Relaxed surfaces of Mn2GaC (P63/mmc)

Miller indices refer to the conventional cell with roughly a = 2.9 Å, c = 12.3 Å. A slab's termination, or an adsorbate's site, needn't be the most stable one. Unless it was free, the lattice is the bulk crystal's, which may come from another functional.

A (0001) slab (2 C, 2 Ga and 4 Mn atoms, net moment 0.2 μB), relaxed in RPBE with the first 4 atoms held:
8
Lattice="2.9182 0 0 -1.4591 2.5272 0 0 0 24.8119" pbc="T T F"
Mn 1.459 0.842 5.899
C 0 0 6.906
Mn 0 1.685 8.015
Ga 1.459 0.842 10.105
Mn 0 1.685 12.212
C 0 0 13.26
Mn 1.459 0.842 14.33
Ga 0 1.685 16.544

A (0001) slab with O added as an adsorbate (14 C, 14 Ga, 28 Mn and 1 O atoms, net moment 8.9 μB), relaxed in RPBE with the first 28 atoms held:
57
Lattice="-1.4591 7.5816 0 -7.2954 2.5272 0 0 0 24.8119" pbc="T T F"
Ga -2.918 1.685 5.767
Ga -7.295 4.212 5.767
Ga -4.377 4.212 5.767
Ga -1.459 4.212 5.767
Ga -5.836 6.739 5.767
Ga -2.918 6.739 5.767
Ga -7.295 9.266 5.767
Mn -1.459 0.842 7.983
Mn -5.836 3.37 7.983
Mn -2.918 3.37 7.983
Mn -7.295 5.897 7.983
Mn -4.377 5.897 7.983
Mn -1.459 5.897 7.983
Mn -5.836 8.424 7.983
C 0 0 9.048
C -4.377 2.527 9.048
C -1.459 2.527 9.048
C -5.836 5.054 9.048
C -2.918 5.054 9.048
C -7.295 7.582 9.048
C -4.377 7.582 9.048
Mn -2.918 1.685 10.105
Mn -7.295 4.212 10.105
Mn -4.377 4.212 10.105
Mn -1.459 4.212 10.105
Mn -5.836 6.739 10.105
Mn -2.918 6.739 10.105
Mn -7.295 9.266 10.105
Ga -1.488 0.835 12.213
Ga -5.82 3.365 12.207
Ga -2.903 3.361 12.222
Ga -7.302 5.917 12.205
Ga -4.388 5.881 12.218
Ga -1.455 5.919 12.217
Ga -5.835 8.422 12.211
Mn -7.307 4.22 14.241
Mn -2.949 1.659 14.339
Mn -4.372 4.178 14.316
Mn -1.445 4.236 14.322
Mn -2.948 6.748 14.314
Mn -5.867 6.754 14.313
Mn -7.261 9.283 14.322
C -1.493 2.538 15.316
C -5.836 5.058 15.302
C -1.464 7.576 15.295
C -4.395 2.534 15.45
C -2.927 5.054 15.379
C -7.302 7.6 15.415
C -4.401 7.584 15.423
Mn -1.383 0.876 16.444
Mn -2.923 3.378 16.423
Mn -4.39 5.895 16.413
Mn -1.49 5.906 16.401
Mn -5.977 3.443 16.486
Mn -7.289 5.817 16.458
Mn -5.848 8.427 16.472
O -7.373 4.255 17.616

A (0001) slab (14 C, 14 Ga and 28 Mn atoms, net moment 1.7 μB), relaxed in RPBE with the first 28 atoms held:
56
Lattice="-1.4591 7.5816 0 -7.2954 2.5272 0 0 0 24.8119" pbc="T T F"
Ga -2.918 1.685 5.767
Ga -7.295 4.212 5.767
Ga -4.377 4.212 5.767
Ga -1.459 4.212 5.767
Ga -5.836 6.739 5.767
Ga -2.918 6.739 5.767
Ga -7.295 9.266 5.767
Mn -1.459 0.842 7.983
Mn -5.836 3.37 7.983
Mn -2.918 3.37 7.983
Mn -7.295 5.897 7.983
Mn -4.377 5.897 7.983
Mn -1.459 5.897 7.983
Mn -5.836 8.424 7.983
C 0 0 9.048
C -4.377 2.527 9.048
C -1.459 2.527 9.048
C -5.836 5.054 9.048
C -2.918 5.054 9.048
C -7.295 7.582 9.048
C -4.377 7.582 9.048
Mn -2.918 1.685 10.105
Mn -7.295 4.212 10.105
Mn -4.377 4.212 10.105
Mn -1.459 4.212 10.105
Mn -5.836 6.739 10.105
Mn -2.918 6.739 10.105
Mn -7.295 9.266 10.105
Ga -1.459 0.842 12.213
Ga -5.836 3.369 12.213
Ga -2.917 3.369 12.212
Ga -7.295 5.897 12.213
Ga -4.377 5.897 12.212
Ga -1.459 5.897 12.212
Ga -5.836 8.424 12.212
Mn -2.917 1.684 14.302
Mn -7.294 4.212 14.305
Mn -4.376 4.212 14.303
Mn -1.458 4.212 14.303
Mn -5.836 6.739 14.303
Mn -2.917 6.739 14.303
Mn -7.294 9.267 14.303
C -7.294 2.527 15.411
C -4.376 2.527 15.41
C -1.459 2.527 15.411
C -5.835 5.054 15.411
C -2.917 5.055 15.411
C -7.294 7.581 15.41
C -4.376 7.582 15.41
Mn -1.458 0.843 16.422
Mn -5.835 3.369 16.423
Mn -2.918 3.37 16.419
Mn -7.295 5.897 16.422
Mn -4.376 5.897 16.42
Mn -1.458 5.896 16.419
Mn -5.836 8.424 16.42
